Relaxed structures: amorphous Al71Hf29 oxide

A learned potential made each cell by melting and quenching, and DFT then relaxed it at 0 K.

A cell of the glass, with its volume free (Al26Hf11O61), relaxed in r2SCAN+rVV10:
98
Lattice="10.5233 0 0 0 10.5233 0 0 0 10.5233" pbc="T T T"
O 10.184 0.805 0.004
Al 7.252 10.117 0.336
Al 4.585 5.269 0.529
O 1.644 9.862 0.788
O 1.028 5.807 0.984
Hf 10.085 9.354 0.993
Al 9.935 2.215 1.065
O 5.92 9.125 1.087
O 5.281 3.75 1.329
Al 9.643 5.899 1.391
O 4.431 0.808 1.592
O 7.825 5.238 1.569
Hf 2.388 1.073 1.662
O 8.403 2.457 1.727
O 8.366 10.191 1.677
O 3.909 6.194 1.855
Al 2.139 6.497 2.126
O 0.665 2.012 2.276
O 9.752 7.459 2.268
O 2.916 3.032 2.368
Al 5.374 10.104 2.489
Al 8.261 3.898 2.631
O 9.952 4.572 2.611
O 2.473 8.048 2.921
Al 4.516 3.524 2.952
O 10.324 9.957 3.064
O 6.686 0.307 3.412
Hf 1.13 3.716 3.431
Al 8.519 10.425 3.451
O 2.1 5.501 3.565
O 2.634 0.473 3.655
Hf 4.232 7.009 3.742
O 5.049 8.922 3.787
O 4.823 2.172 4.114
O 7.328 3.716 4.119
O 4.78 4.848 4.138
O 6.234 6.828 4.137
Al 9.412 7.459 4.073
Hf 1.412 9.358 4.108
O 8.217 8.808 4.261
Al 3.229 1.714 4.75
Al 6.622 5.228 4.764
Al 6.559 8.454 4.755
O 8.525 1.097 4.865
O 10.487 3.15 4.901
O 2.565 3.306 4.939
O 8.591 6.124 4.898
O 0.434 7.715 4.953
Hf 6.454 1.48 5.083
Al 3.312 4.864 5.482
O 3.602 6.649 5.573
O 0.857 0.05 5.747
O 2.647 8.874 5.689
Hf 9.095 2.621 6.106
O 5.635 0.167 6.234
O 1.696 5.421 6.249
Al 1.868 7.237 6.158
O 3.199 1.273 6.458
O 6.387 8.308 6.532
O 6.837 5.187 6.565
Al 8.534 5.714 6.59
O 7.085 2.631 6.668
O 4.372 4.078 6.751
Al 2.403 10.235 6.783
Al 10.312 0.057 7.084
O 9.591 4.404 7.065
O 8.813 9.822 7.134
Al 0.825 4.478 7.363
Al 5.18 9.414 7.357
Al 3.504 2.722 7.472
O 10.039 1.721 7.625
Al 6.061 3.818 7.64
O 9.011 6.969 7.736
O 1.314 7.694 7.841
O 1.832 3.115 7.948
O 3.554 9.564 8.004
Hf 7.831 8.547 8.091
O 1.2 10.414 8.248
O 4.875 2.465 8.516
O 0.817 5.367 8.863
O 5.95 8.91 8.926
Al 10.34 6.795 8.982
Hf 0.957 1.722 9.224
O 6.725 4.23 9.241
Hf 2.123 8.797 9.411
O 8.402 9.109 9.954
O 0.308 8.077 10.095
O 2.784 1.611 10.186
O 3.296 4.533 10.168
O 9.079 6.074 10.17
O 3.572 7.838 10.235
O 6.498 1.035 10.303
Al 1.57 4.659 10.265
Al 7.413 5.372 10.368
Al 5.278 8.053 10.353
Hf 4.975 2.16 10.481
O 0.416 3.27 10.457
O 5.895 6.389 10.469
